Relaxed structures from a DFT study of O at the asymmetric 52.2° grain boundary (3 -4 0)/(2 -11 10) (Σ75) in fcc Rh

They can include metastable forms and reference structures, such as a clean host or a free molecule. Learned potentials proposed many of the starting structures, and made any amorphous part.

A form of the boundary (O12Rh232), relaxed in r2SCAN:
244
Lattice="9.6897 0 -0.0052 2.2361 11.1804 -0.0021 1.958 8.1964 30.7753" pbc="T T T"
Rh 3.541 0.265 0.172
Rh 4.286 3.993 0.172
Rh 5.029 7.71 0.194
Rh 0.935 0.784 0.559
Rh 1.679 4.512 0.557
Rh 2.419 8.231 0.596
Rh 8.017 1.307 0.939
Rh 8.765 5.032 0.946
Rh 9.502 8.759 0.971
Rh 5.404 1.836 1.321
Rh 6.151 5.546 1.341
Rh 6.887 9.28 1.331
Rh 2.796 2.355 1.701
Rh 3.541 6.068 1.709
Rh 4.281 9.799 1.691
Rh 9.879 2.88 2.064
Rh 10.617 6.597 2.115
Rh 11.361 10.322 2.088
Rh 7.271 3.389 2.457
Rh 8.009 7.122 2.477
Rh 8.751 10.842 2.463
Rh 5.392 7.626 2.849
Rh 6.14 11.367 2.818
Rh 4.669 3.92 2.851
Rh 2.043 4.437 3.224
Rh 2.778 8.153 3.236
Rh 3.53 11.896 3.209
Rh 8.371 1.234 3.569
Rh 9.116 4.96 3.613
Rh 9.878 8.689 3.666
Rh 5.767 1.756 3.987
Rh 6.519 5.471 4.014
Rh 7.258 9.198 3.98
Rh 3.17 2.279 4.341
Rh 4.639 9.723 4.303
Rh 3.895 5.988 4.4
Rh 10.241 2.791 4.708
Rh 10.966 6.546 4.781
Rh 11.748 10.262 4.763
Rh 7.619 3.303 5.129
Rh 8.388 7.049 5.119
Rh 9.142 10.794 5.082
Rh 5.009 3.875 5.548
Rh 5.8 7.526 5.52
Rh 6.565 11.308 5.452
Rh 2.363 4.368 5.898
Rh 3.171 8.104 5.876
Rh 3.943 11.796 5.883
Rh 11.018 12.336 6.143
Rh 9.469 4.885 6.271
Rh 10.385 8.698 6.48
Rh 6.8 5.415 6.704
Rh 7.734 9.168 6.663
Rh 8.366 12.841 6.678
Rh 5.145 9.58 6.802
Rh 3.526 2.243 6.968
Rh 4.154 5.941 7.091
Rh 0.839 2.659 7.319
Rh 1.566 6.32 7.442
Rh 2.7 10.178 7.503
O 9.354 10.016 7.707
O 8.383 5.002 7.944
Rh 7.91 3.069 7.99
O 7.889 7.714 8.033
Rh 6.691 11.225 8.033
Rh 5.232 3.819 8.261
Rh 2.492 4.166 8.527
Rh 6.019 7.434 8.484
O 10.768 7.902 8.488
Rh 10.416 11.655 8.456
O 4.15 6.875 8.885
Rh 4.474 12.352 8.911
Rh 4.835 9.766 9.202
Rh 8.247 12.872 9.403
Rh 9.516 5.055 9.63
Rh 9.064 7.701 9.648
Rh 8.557 10.257 9.588
Rh 2.752 8.228 9.802
Rh 11.957 13.439 9.794
O 6.122 4.627 9.994
Rh 2.597 10.835 10.061
Rh 3.339 5.676 10.341
Rh 3.764 2.858 10.381
Rh 6.379 11.406 10.594
Rh 7.148 6.208 10.665
Rh 6.731 8.755 10.698
Rh 7.535 3.416 10.779
Rh 10.111 11.96 11.07
Rh 10.486 9.294 11.198
Rh 1.548 4.005 11.312
Rh 10.81 6.638 11.299
Rh 4.126 12.517 11.524
Rh 4.477 9.828 11.727
Rh 5.222 4.539 11.848
Rh 4.866 7.217 11.797
Rh 7.869 13.046 12.045
Rh 8.242 10.396 12.196
Rh 8.606 7.72 12.28
Rh 8.995 5.073 12.375
Rh 11.57 13.612 12.49
Rh 11.967 10.947 12.703
Rh 2.644 8.269 12.789
Rh 3.023 5.619 12.936
Rh 5.618 14.147 13.031
Rh 5.983 11.49 13.206
Rh 6.379 8.833 13.324
Rh 6.753 6.173 13.413
Rh 9.358 14.709 13.523
Rh 9.721 12.044 13.706
Rh 10.103 9.381 13.816
Rh 10.473 6.708 13.939
Rh 1.148 4.055 14.047
Rh 3.774 12.596 14.201
Rh 4.509 7.251 14.433
Rh 4.13 9.928 14.352
Rh 4.892 4.597 14.545
Rh 7.483 13.132 14.705
Rh 7.865 10.48 14.841
Rh 8.242 7.806 14.926
Rh 8.603 5.143 15.063
Rh 11.216 13.683 15.171
Rh 11.596 11.031 15.339
Rh 2.272 8.343 15.436
Rh 2.651 5.691 15.604
Rh 5.265 14.232 15.712
Rh 5.626 11.568 15.849
Rh 6.002 8.895 15.933
Rh 6.384 6.242 16.07
Rh 8.975 14.778 16.23
Rh 9.358 12.123 16.342
Rh 9.737 9.446 16.423
Rh 10.093 6.778 16.574
Rh 12.719 15.319 16.728
Rh 3.394 12.667 16.836
Rh 3.764 9.994 16.959
Rh 4.147 7.331 17.069
Rh 4.509 4.665 17.252
Rh 7.114 13.202 17.362
Rh 7.488 10.542 17.451
Rh 7.884 7.884 17.569
Rh 8.25 5.227 17.744
Rh 10.844 13.755 17.838
Rh 11.223 11.106 17.986
Rh 1.901 8.428 18.072
Rh 2.297 5.762 18.285
Rh 4.872 14.301 18.4
Rh 5.261 11.655 18.495
Rh 5.625 8.978 18.579
Rh 5.998 6.328 18.73
Rh 8.645 14.835 18.927
Rh 9.39 9.547 19.048
Rh 9.001 12.157 18.978
Rh 9.741 6.858 19.251
Rh 3.057 12.736 19.476
Rh 12.319 15.369 19.463
Rh 3.381 10.08 19.577
Rh 3.756 7.415 19.705
Rh 6.332 15.958 19.996
Rh 7.136 10.62 20.077
Rh 6.719 13.167 20.11
Rh 7.488 7.969 20.181
Rh 10.528 13.699 20.434
Rh 10.103 16.516 20.394
Rh 11.27 8.539 20.714
O 7.745 14.747 20.781
Rh 1.91 5.936 20.981
Rh 11.115 11.147 20.973
Rh 4.803 11.673 21.127
Rh 4.351 14.32 21.145
Rh 5.31 9.118 21.187
Rh 5.62 6.503 21.372
Rh 9.032 9.608 21.573
Rh 9.393 7.022 21.864
O 9.717 12.499 21.89
Rh 11.375 15.209 22.248
Rh 3.451 7.719 22.319
O 3.1 11.472 22.287
Rh 7.848 11.94 22.291
Rh 8.636 15.555 22.514
Rh 7.177 8.15 22.742
O 5.978 11.66 22.742
O 5.484 14.373 22.831
Rh 5.957 16.305 22.785
O 4.513 9.358 23.068
Rh 11.168 9.196 23.272
Rh 12.302 13.054 23.333
Rh 13.028 16.715 23.456
Rh 9.714 13.434 23.683
Rh 10.341 17.131 23.807
Rh 8.722 9.794 23.973
Rh 5.501 6.533 24.097
Rh 6.134 10.206 24.111
Rh 7.067 13.96 24.071
Rh 3.482 10.677 24.295
Rh 4.398 14.489 24.504
Rh 2.849 7.039 24.632
Rh 9.924 7.579 24.892
Rh 10.696 11.27 24.899
Rh 11.504 15.006 24.877
Rh 8.858 15.499 25.227
Rh 7.302 8.066 25.323
Rh 8.067 11.849 25.255
Rh 6.249 16.071 25.646
Rh 4.725 8.58 25.693
Rh 5.479 12.325 25.655
Rh 2.119 9.113 26.012
Rh 2.901 12.829 25.994
Rh 3.626 16.584 26.067
Rh 9.972 13.386 26.374
Rh 10.697 17.096 26.434
Rh 9.228 9.651 26.472
Rh 6.609 10.176 26.795
Rh 7.349 13.903 26.761
Rh 8.1 17.619 26.787
Rh 3.99 10.685 27.109
Rh 4.751 14.414 27.162
Rh 5.496 18.14 27.206
Rh 11.089 11.221 27.539
Rh 10.337 7.478 27.565
Rh 11.824 14.938 27.551
Rh 8.476 11.749 27.926
Rh 9.198 15.454 27.924
Rh 7.728 8.007 27.957
Rh 5.116 8.533 28.312
Rh 5.858 12.253 28.298
Rh 6.596 15.986 28.318
Rh 2.507 9.053 28.687
Rh 3.25 12.777 28.66
Rh 3.989 16.494 28.711
Rh 9.586 9.575 29.084
Rh 10.327 13.306 29.066
Rh 11.071 17.02 29.074
Rh 6.98 10.095 29.444
Rh 7.716 13.828 29.434
Rh 8.463 17.538 29.454
Rh 4.365 10.616 29.804
Rh 5.102 14.342 29.829
Rh 5.85 18.068 29.836
Rh 11.448 11.143 30.178
Rh 12.189 14.862 30.218
Rh 12.932 18.59 30.216
Rh 8.838 11.665 30.581
Rh 9.581 15.381 30.603
Rh 10.326 19.109 30.603

A form of the boundary (O12Rh232), relaxed in r2SCAN:
244
Lattice="9.6897 0 -0.0013 2.2361 11.1804 0.0107 2.0274 8.1981 30.7748" pbc="T T T"
Rh 3.541 0.266 0.175
Rh 4.287 3.991 0.176
Rh 5.025 7.707 0.196
Rh 0.935 0.786 0.558
Rh 1.68 4.512 0.556
Rh 2.421 8.23 0.604
Rh 8.018 1.308 0.933
Rh 8.764 5.033 0.948
Rh 9.503 8.754 0.963
Rh 5.407 1.833 1.326
Rh 6.15 5.545 1.34
Rh 6.887 9.279 1.328
Rh 2.8 2.356 1.704
Rh 3.537 6.066 1.723
Rh 4.281 9.8 1.693
Rh 9.876 2.881 2.051
Rh 10.618 6.597 2.117
Rh 11.36 10.319 2.088
Rh 7.273 3.393 2.458
Rh 8.011 7.121 2.471
Rh 8.751 10.843 2.456
Rh 5.389 7.622 2.843
Rh 6.143 11.368 2.837
Rh 4.667 3.923 2.852
Rh 2.04 4.439 3.234
Rh 3.536 11.899 3.209
Rh 2.773 8.147 3.253
Rh 8.364 1.237 3.553
Rh 9.122 4.962 3.626
Rh 9.874 8.688 3.664
Rh 5.765 1.773 4.001
Rh 6.522 5.473 4.014
Rh 7.248 9.195 3.972
Rh 4.64 9.719 4.3
Rh 3.174 2.29 4.351
Rh 3.891 5.99 4.4
Rh 10.242 2.789 4.685
Rh 11.745 10.253 4.741
Rh 10.967 6.547 4.833
Rh 7.622 3.31 5.135
Rh 8.392 7.045 5.117
Rh 9.122 10.791 5.075
Rh 5.795 7.534 5.512
Rh 6.558 11.31 5.471
Rh 5.019 3.871 5.564
Rh 2.389 4.351 5.948
Rh 3.165 8.091 5.921
Rh 3.943 11.787 5.85
Rh 10.993 12.31 6.121
Rh 9.505 4.899 6.274
Rh 10.331 8.721 6.423
Rh 7.688 9.15 6.646
Rh 6.808 5.447 6.74
Rh 8.365 12.848 6.696
Rh 5.126 9.586 6.81
Rh 3.535 2.248 6.986
Rh 4.26 5.978 7.03
Rh 0.789 2.589 7.234
Rh 2.651 10.21 7.453
Rh 1.705 6.212 7.604
O 9.308 10.069 7.661
O 8.422 5.012 7.946
Rh 7.897 3.094 7.975
O 7.78 7.669 8
Rh 6.69 11.215 8.054
Rh 5.152 3.915 8.328
O 10.513 7.869 8.284
Rh 10.434 11.689 8.467
Rh 5.952 7.414 8.603
Rh 2.177 3.902 8.742
Rh 4.498 12.357 8.932
Rh 2.573 8.13 9.207
Rh 4.818 9.772 9.221
Rh 8.258 12.9 9.396
Rh 8.986 7.71 9.626
Rh 8.597 10.281 9.567
Rh 9.511 5.063 9.661
O 4.304 7.304 9.809
Rh 12 13.468 9.803
O 6.154 4.635 10.015
Rh 3.38 5.576 10.134
Rh 2.626 10.819 10.062
Rh 3.81 2.869 10.403
Rh 6.409 11.422 10.614
Rh 7.179 6.215 10.703
Rh 6.785 8.8 10.704
Rh 7.57 3.424 10.781
Rh 10.535 9.281 11.146
Rh 10.155 11.98 11.063
Rh 10.892 6.682 11.22
Rh 1.573 4.023 11.344
Rh 4.151 12.525 11.551
Rh 4.905 7.271 11.776
Rh 4.525 9.884 11.755
Rh 5.254 4.548 11.851
Rh 7.903 13.066 12.049
Rh 8.305 10.414 12.193
Rh 8.65 7.735 12.271
Rh 9.043 5.097 12.372
Rh 11.602 13.623 12.519
Rh 11.995 10.952 12.71
Rh 2.693 8.292 12.781
Rh 3.047 5.645 12.906
Rh 5.654 14.163 13.052
Rh 6.044 11.514 13.225
Rh 6.418 8.849 13.326
Rh 6.791 6.183 13.419
Rh 9.401 14.725 13.534
Rh 9.769 12.057 13.7
Rh 10.147 9.393 13.795
Rh 10.518 6.731 13.907
Rh 1.188 4.072 14.034
Rh 3.808 12.608 14.216
Rh 4.55 7.268 14.407
Rh 4.174 9.945 14.367
Rh 4.928 4.616 14.534
Rh 7.533 13.15 14.715
Rh 7.911 10.494 14.844
Rh 8.285 7.821 14.918
Rh 8.653 5.16 15.059
Rh 11.253 13.697 15.2
Rh 11.636 11.045 15.346
Rh 2.314 8.364 15.432
Rh 2.697 5.711 15.577
Rh 5.297 14.248 15.718
Rh 6.038 8.914 15.934
Rh 5.665 11.588 15.86
Rh 6.417 6.259 16.063
Rh 9.021 14.793 16.244
Rh 9.775 9.464 16.41
Rh 9.399 12.141 16.371
Rh 10.141 6.801 16.561
Rh 12.761 15.337 16.743
Rh 3.432 12.678 16.871
Rh 3.803 10.015 16.982
Rh 4.18 7.352 17.078
Rh 4.548 4.684 17.244
Rh 7.158 13.226 17.358
Rh 7.531 10.56 17.451
Rh 7.905 7.894 17.553
Rh 8.295 5.246 17.726
Rh 10.902 13.764 17.872
Rh 11.256 11.117 17.997
Rh 1.954 8.457 18.068
Rh 2.347 5.785 18.259
Rh 4.906 14.312 18.405
Rh 5.299 11.674 18.506
Rh 5.645 8.995 18.585
Rh 6.046 6.342 18.728
Rh 8.695 14.861 18.927
Rh 9.424 9.524 19.022
Rh 9.044 12.138 19.002
Rh 9.798 6.884 19.227
Rh 12.376 15.386 19.434
Rh 3.415 10.128 19.632
Rh 3.057 12.727 19.558
Rh 3.794 7.429 19.715
Rh 6.379 15.985 19.996
Rh 7.164 10.609 20.073
Rh 6.77 13.194 20.074
Rh 7.54 7.987 20.164
Rh 10.139 16.54 20.374
Rh 10.569 13.833 20.643
Rh 11.323 8.59 20.716
O 7.795 14.774 20.763
Rh 1.949 5.941 20.974
O 9.645 12.105 20.969
Rh 4.439 14.346 21.116
Rh 5.352 9.128 21.211
Rh 4.963 11.699 21.152
Rh 5.692 6.509 21.382
Rh 9.131 9.637 21.557
Rh 11.377 11.279 21.571
Rh 9.452 7.052 21.846
Rh 11.773 15.507 22.035
Rh 7.997 11.995 22.175
Rh 3.515 7.72 22.31
Rh 8.797 15.493 22.449
O 3.437 11.54 22.493
Rh 7.259 8.193 22.724
O 6.169 11.74 22.777
O 5.527 14.397 22.831
Rh 6.052 16.315 22.803
O 4.641 9.339 23.117
Rh 12.245 13.197 23.174
Rh 11.299 9.198 23.325
Rh 13.16 16.819 23.544
Rh 9.689 13.431 23.747
Rh 10.414 17.161 23.792
Rh 8.823 9.823 23.968
Rh 7.141 13.962 24.037
Rh 5.584 6.561 24.082
Rh 6.261 10.259 24.132
Rh 3.618 10.688 24.354
Rh 4.444 14.51 24.503
Rh 2.956 7.099 24.657
Rh 11.56 15.058 24.829
Rh 10.006 7.622 24.927
Rh 10.784 11.318 24.856
Rh 8.93 15.538 25.214
Rh 7.391 8.099 25.306
Rh 8.154 11.875 25.266
Rh 6.327 16.099 25.643
Rh 4.827 8.618 25.703
Rh 5.557 12.364 25.661
Rh 2.982 12.862 25.945
Rh 2.204 9.156 26.036
Rh 3.707 16.62 26.093
Rh 10.059 13.419 26.378
Rh 10.775 17.119 26.427
Rh 9.309 9.69 26.478
Rh 6.701 10.214 26.806
Rh 7.427 13.936 26.764
Rh 8.185 17.636 26.777
Rh 4.076 10.721 27.114
Rh 4.827 14.447 27.152
Rh 5.585 18.172 27.224
Rh 11.176 11.262 27.525
Rh 11.91 14.97 27.544
Rh 10.413 7.51 27.569
Rh 7.806 8.04 27.941
Rh 8.56 11.787 27.934
Rh 9.282 15.485 27.926
Rh 5.198 8.566 28.322
Rh 5.938 12.288 28.307
Rh 6.676 16.016 28.319
Rh 2.589 9.09 28.69
Rh 3.332 12.812 28.661
Rh 4.074 16.528 28.727
Rh 9.669 9.609 29.085
Rh 10.412 13.343 29.054
Rh 11.149 17.053 29.073
Rh 7.062 10.129 29.45
Rh 7.799 13.864 29.438
Rh 8.542 17.576 29.452
Rh 4.447 10.655 29.815
Rh 5.185 14.375 29.83
Rh 5.931 18.101 29.845
Rh 11.528 11.179 30.173
Rh 12.27 14.897 30.222
Rh 13.014 18.623 30.22
Rh 8.924 11.702 30.581
Rh 9.662 15.418 30.601
Rh 10.408 19.143 30.603

A form of the boundary (O12Rh232), relaxed in r2SCAN:
244
Lattice="9.6897 0 -0.0056 2.2361 11.1804 0.0009 1.9917 8.1584 30.7904" pbc="T T T"
Rh 3.542 0.264 0.172
Rh 4.286 3.993 0.174
Rh 5.028 7.709 0.195
Rh 0.935 0.784 0.558
Rh 1.679 4.512 0.555
Rh 2.419 8.232 0.597
Rh 8.017 1.307 0.94
Rh 8.765 5.033 0.947
Rh 9.501 8.758 0.966
Rh 5.405 1.837 1.323
Rh 6.151 5.546 1.342
Rh 6.887 9.28 1.33
Rh 2.796 2.354 1.701
Rh 3.54 6.069 1.711
Rh 4.281 9.8 1.691
Rh 9.878 2.88 2.062
Rh 10.618 6.598 2.115
Rh 11.361 10.321 2.09
Rh 7.271 3.391 2.458
Rh 8.01 7.122 2.475
Rh 8.751 10.841 2.464
Rh 5.391 7.626 2.849
Rh 6.141 11.366 2.822
Rh 4.669 3.922 2.852
Rh 2.042 4.437 3.225
Rh 2.777 8.153 3.239
Rh 3.531 11.897 3.208
Rh 8.371 1.234 3.569
Rh 9.117 4.96 3.614
Rh 9.877 8.69 3.663
Rh 5.767 1.761 3.989
Rh 6.52 5.473 4.016
Rh 7.257 9.196 3.978
Rh 3.172 2.276 4.339
Rh 4.638 9.723 4.304
Rh 3.893 5.99 4.403
Rh 10.242 2.79 4.705
Rh 10.967 6.545 4.785
Rh 11.743 10.256 4.767
Rh 7.621 3.305 5.131
Rh 8.388 7.048 5.118
Rh 9.142 10.795 5.083
Rh 5.798 7.524 5.523
Rh 6.568 11.309 5.454
Rh 5.009 3.881 5.554
Rh 2.367 4.36 5.898
Rh 3.172 8.109 5.881
Rh 3.946 11.796 5.874
Rh 11.02 12.337 6.144
Rh 9.478 4.884 6.271
Rh 10.367 8.694 6.49
Rh 6.798 5.416 6.711
Rh 7.721 9.163 6.655
Rh 8.374 12.848 6.678
Rh 5.147 9.584 6.803
Rh 3.534 2.239 6.965
Rh 4.142 5.942 7.091
Rh 0.842 2.649 7.318
Rh 1.56 6.292 7.476
Rh 2.703 10.2 7.494
O 9.338 10.051 7.684
O 8.388 5.004 7.944
Rh 7.919 3.069 7.995
O 7.862 7.712 8.026
Rh 6.711 11.229 8.034
Rh 5.238 3.819 8.271
O 10.614 7.878 8.35
Rh 2.499 4.138 8.537
Rh 6.004 7.425 8.489
Rh 10.431 11.657 8.464
O 4.138 6.881 8.916
Rh 4.492 12.353 8.919
Rh 4.85 9.778 9.198
Rh 8.26 12.864 9.408
Rh 9.53 5.047 9.63
Rh 9.06 7.689 9.625
Rh 8.579 10.246 9.586
Rh 11.973 13.432 9.801
O 6.135 4.614 10.001
Rh 2.991 8.2 10.093
Rh 2.614 10.809 10.056
Rh 3.361 5.629 10.347
Rh 3.782 2.843 10.39
Rh 6.399 11.395 10.601
Rh 7.158 6.199 10.67
Rh 6.746 8.744 10.699
Rh 7.553 3.405 10.783
Rh 10.131 11.946 11.072
Rh 10.504 9.273 11.189
Rh 1.558 3.989 11.316
Rh 10.824 6.622 11.29
Rh 4.141 12.504 11.533
Rh 4.507 9.83 11.741
Rh 4.89 7.201 11.821
Rh 5.242 4.518 11.86
Rh 7.885 13.031 12.055
Rh 8.268 10.379 12.195
Rh 8.625 7.705 12.272
Rh 9.007 5.058 12.386
Rh 11.582 13.597 12.496
Rh 11.981 10.933 12.704
Rh 2.659 8.255 12.804
Rh 3.033 5.6 12.944
Rh 5.634 14.131 13.044
Rh 6.001 11.473 13.213
Rh 6.402 8.818 13.333
Rh 6.765 6.162 13.415
Rh 9.374 14.697 13.532
Rh 9.738 12.028 13.712
Rh 10.121 9.365 13.818
Rh 10.487 6.693 13.94
Rh 1.161 4.039 14.05
Rh 3.786 12.581 14.211
Rh 4.522 7.237 14.449
Rh 4.146 9.917 14.367
Rh 4.905 4.58 14.552
Rh 7.504 13.121 14.719
Rh 7.881 10.464 14.847
Rh 8.257 7.789 14.933
Rh 8.624 5.128 15.075
Rh 11.232 13.669 15.18
Rh 11.613 11.016 15.348
Rh 2.287 8.329 15.443
Rh 2.667 5.676 15.61
Rh 5.275 14.217 15.716
Rh 6.019 8.881 15.944
Rh 5.643 11.556 15.858
Rh 6.395 6.224 16.072
Rh 8.995 14.765 16.239
Rh 9.377 12.108 16.342
Rh 9.753 9.428 16.424
Rh 10.113 6.764 16.58
Rh 12.738 15.306 16.741
Rh 3.413 12.652 16.851
Rh 3.779 9.98 16.973
Rh 4.161 7.317 17.079
Rh 4.525 4.648 17.259
Rh 7.134 13.183 17.376
Rh 7.498 10.527 17.458
Rh 7.898 7.872 17.577
Rh 8.265 5.214 17.747
Rh 10.867 13.745 17.847
Rh 11.24 11.09 17.987
Rh 1.919 8.412 18.087
Rh 2.317 5.748 18.295
Rh 4.893 14.287 18.405
Rh 5.275 11.64 18.519
Rh 5.631 8.966 18.596
Rh 6.015 6.314 18.736
Rh 8.658 14.827 18.931
Rh 9.392 9.515 19.049
Rh 9.01 12.144 18.97
Rh 9.759 6.841 19.258
Rh 3.076 12.723 19.501
Rh 12.341 15.356 19.475
Rh 3.396 10.072 19.602
Rh 3.769 7.399 19.718
Rh 6.347 15.94 20.008
Rh 7.153 10.601 20.092
Rh 6.742 13.146 20.12
Rh 7.501 7.95 20.19
Rh 10.539 13.716 20.444
Rh 10.118 16.502 20.401
Rh 11.285 8.536 20.735
Rh 10.908 11.145 20.698
O 7.764 14.731 20.79
Rh 1.926 5.913 20.99
Rh 5.32 9.099 21.205
Rh 4.839 11.656 21.166
Rh 4.37 14.298 21.161
Rh 5.64 6.481 21.382
Rh 9.05 9.567 21.592
Rh 9.408 6.992 21.872
O 9.762 12.464 21.874
Rh 3.469 7.688 22.327
Rh 7.895 11.92 22.302
Rh 11.401 15.207 22.254
O 3.286 11.467 22.441
Rh 8.661 15.526 22.52
Rh 7.189 8.116 22.757
O 6.037 11.633 22.765
O 5.511 14.341 22.847
Rh 5.981 16.276 22.796
O 4.562 9.294 23.107
Rh 11.197 9.145 23.297
Rh 12.34 13.053 23.315
Rh 13.058 16.696 23.473
Rh 9.757 13.403 23.7
Rh 10.366 17.106 23.826
Rh 8.753 9.761 23.988
Rh 5.526 6.497 24.113
Rh 6.179 10.182 24.136
Rh 7.101 13.929 24.08
Rh 3.533 10.651 24.301
Rh 4.422 14.461 24.52
Rh 2.88 7.008 24.647
Rh 9.954 7.549 24.917
Rh 10.727 11.236 24.91
Rh 11.532 14.985 24.893
Rh 8.89 15.464 25.237
Rh 7.332 8.036 25.337
Rh 8.102 11.821 25.268
Rh 4.758 8.55 25.708
Rh 5.511 12.297 25.673
Rh 6.279 16.04 25.659
Rh 2.156 9.089 26.024
Rh 2.932 12.8 26.006
Rh 3.658 16.555 26.086
Rh 10.006 13.355 26.388
Rh 9.262 9.622 26.487
Rh 10.728 17.069 26.452
Rh 6.642 10.149 26.813
Rh 7.38 13.872 26.775
Rh 8.133 17.584 26.802
Rh 4.023 10.655 27.128
Rh 4.783 14.385 27.177
Rh 5.529 18.111 27.222
Rh 10.369 7.448 27.583
Rh 11.123 11.192 27.552
Rh 11.857 14.908 27.566
Rh 8.509 11.719 27.942
Rh 9.23 15.423 27.939
Rh 7.759 7.979 27.969
Rh 5.148 8.504 28.327
Rh 5.89 12.223 28.315
Rh 6.628 15.954 28.333
Rh 2.539 9.024 28.701
Rh 3.282 12.747 28.676
Rh 4.022 16.465 28.728
Rh 9.618 9.545 29.1
Rh 10.359 13.276 29.08
Rh 11.103 16.991 29.09
Rh 7.749 13.799 29.449
Rh 7.012 10.065 29.461
Rh 8.494 17.508 29.468
Rh 4.398 10.587 29.825
Rh 5.135 14.312 29.844
Rh 5.883 18.038 29.851
Rh 11.48 11.113 30.194
Rh 12.221 14.833 30.235
Rh 12.965 18.561 30.233
Rh 8.871 11.636 30.596
Rh 9.613 15.352 30.616
Rh 10.357 19.081 30.619
